Relaxed structures: Cd0.5625Mg0.4375Se/MgTe on CdSe0.6875Te0.3125(001)

Each layer is strained to the substrate's lattice, and an alloy is one quasirandom cell.

Bulk Cd0.5625Mg0.4375Se, strained in its (001) plane (9 Cd, 7 Mg and 16 Se atoms), relaxed in r2SCAN+rVV10:
32
Lattice="8.8303 0 0 0 8.8303 0 0 0 11.4123" pbc="T T T"
Mg 4.427 4.436 0.746
Cd 4.43 8.813 0.735
Cd 8.821 8.805 0.747
Cd 8.817 4.426 0.754
Se 2.256 4.47 2.141
Se 6.571 4.422 2.189
Se 2.212 8.774 2.211
Se 6.622 0.001 2.255
Cd 2.214 2.226 3.586
Mg 6.622 2.233 3.561
Mg 2.196 6.597 3.603
Mg 6.6 6.61 3.575
Se 4.409 6.568 4.943
Se 8.811 6.564 4.933
Se 4.477 2.266 4.999
Se 8.777 2.269 4.99
Mg 4.43 4.438 6.404
Mg 8.817 4.438 6.407
Cd 4.438 8.818 6.372
Cd 8.814 8.817 6.37
Se 2.21 4.413 7.731
Se 6.622 4.472 7.787
Se 2.213 8.824 7.821
Se 6.623 8.778 7.883
Cd 6.612 2.234 9.248
Cd 2.225 2.229 9.255
Cd 2.224 6.591 9.265
Mg 6.612 6.597 9.259
Se 0.003 2.205 10.712
Se 4.47 6.569 10.701
Se 8.783 6.613 10.654
Se 4.419 2.26 10.759

Bulk MgTe, strained in its (001) plane (MgTe), relaxed in r2SCAN+rVV10:
{"group": "C2", "cell": {"a": 6.244, "b": 6.244, "c": 4.583, "beta": 132.93}, "sites": [["Mg", "2b", 0, 0.8749, 0.5], ["Te", "2a", 0, 0.1251, 0]]}

A superlattice of the two layers (13 Cd, 35 Mg, 24 Se and 24 Te atoms), relaxed in r2SCAN:
96
Lattice="8.8303 0 0 0 8.8303 0 0 0 37.2481" pbc="T T T"
Mg 4.422 4.42 0.738
Cd 8.816 4.421 0.694
Cd 4.427 8.821 0.698
Cd 8.82 8.82 0.718
Se 2.247 4.47 2.132
Se 6.577 4.416 2.172
Se 2.211 8.782 2.208
Se 6.619 8.828 2.245
Cd 2.21 2.23 3.592
Mg 6.622 2.226 3.56
Mg 2.205 6.603 3.592
Mg 6.617 6.602 3.568
Se 4.419 6.56 4.935
Se 8.821 6.557 4.931
Se 4.481 2.265 5
Se 8.767 2.268 4.995
Mg 4.434 4.432 6.404
Mg 8.812 4.432 6.408
Cd 4.439 8.812 6.373
Cd 8.809 8.812 6.375
Se 2.209 4.416 7.731
Se 6.621 4.479 7.795
Se 2.212 8.827 7.832
Se 6.619 8.777 7.899
Cd 2.222 2.236 9.27
Cd 6.609 2.241 9.263
Cd 2.223 6.591 9.28
Mg 6.612 6.598 9.276
Se 8.829 2.217 10.739
Se 4.473 6.559 10.726
Se 8.778 6.612 10.678
Se 4.416 2.264 10.784
Mg 4.427 4.431 12.195
Cd 8.811 4.434 12.211
Cd 4.433 8.81 12.171
Cd 8.814 8.81 12.183
Se 2.26 4.477 13.603
Se 2.211 8.771 13.645
Se 6.562 4.421 13.662
Se 6.62 8.825 13.706
Cd 2.215 2.219 15.034
Mg 6.617 2.22 15.024
Mg 6.613 6.613 15.048
Mg 2.21 6.611 15.059
Se 4.415 6.624 16.434
Se 8.827 6.618 16.416
Se 4.472 2.208 16.476
Se 8.776 2.215 16.456
Mg 4.422 4.426 17.826
Mg 8.824 4.426 17.819
Mg 4.423 8.822 17.823
Mg 8.823 8.823 17.807
Te 2.203 0 19.473
Te 2.206 4.418 19.485
Te 6.625 4.423 19.503
Te 6.628 8.824 19.491
Mg 2.206 2.208 21.154
Mg 6.624 2.208 21.16
Mg 2.207 6.625 21.157
Mg 6.625 6.625 21.173
Te 0.002 2.207 22.838
Te 4.413 2.206 22.836
Te 0.005 6.625 22.844
Te 4.411 6.626 22.842
Mg 0.001 0.002 24.519
Mg 4.414 0.002 24.518
Mg 0.001 4.415 24.516
Mg 4.414 4.415 24.515
Te 2.208 0.001 26.197
Te 6.623 0 26.195
Te 2.208 4.416 26.195
Te 6.623 4.416 26.193
Mg 2.206 2.209 27.871
Mg 6.624 2.209 27.87
Mg 2.207 6.623 27.872
Mg 6.624 6.623 27.871
Te 0 2.206 29.549
Te 4.415 2.208 29.545
Te 4.415 6.623 29.548
Te 0 6.624 29.552
Mg 0.001 0.002 31.23
Mg 4.413 0.002 31.221
Mg 0.001 4.414 31.225
Mg 4.414 4.414 31.221
Te 2.212 0.003 32.905
Te 6.617 0.006 32.9
Te 2.209 4.411 32.902
Te 6.621 4.408 32.897
Mg 2.22 2.207 34.587
Mg 6.607 2.207 34.585
Mg 2.221 6.622 34.574
Mg 6.606 6.622 34.562
Te 8.828 2.197 36.233
Te 8.822 6.63 36.208
Te 4.414 2.251 36.272
Te 4.42 6.574 36.25
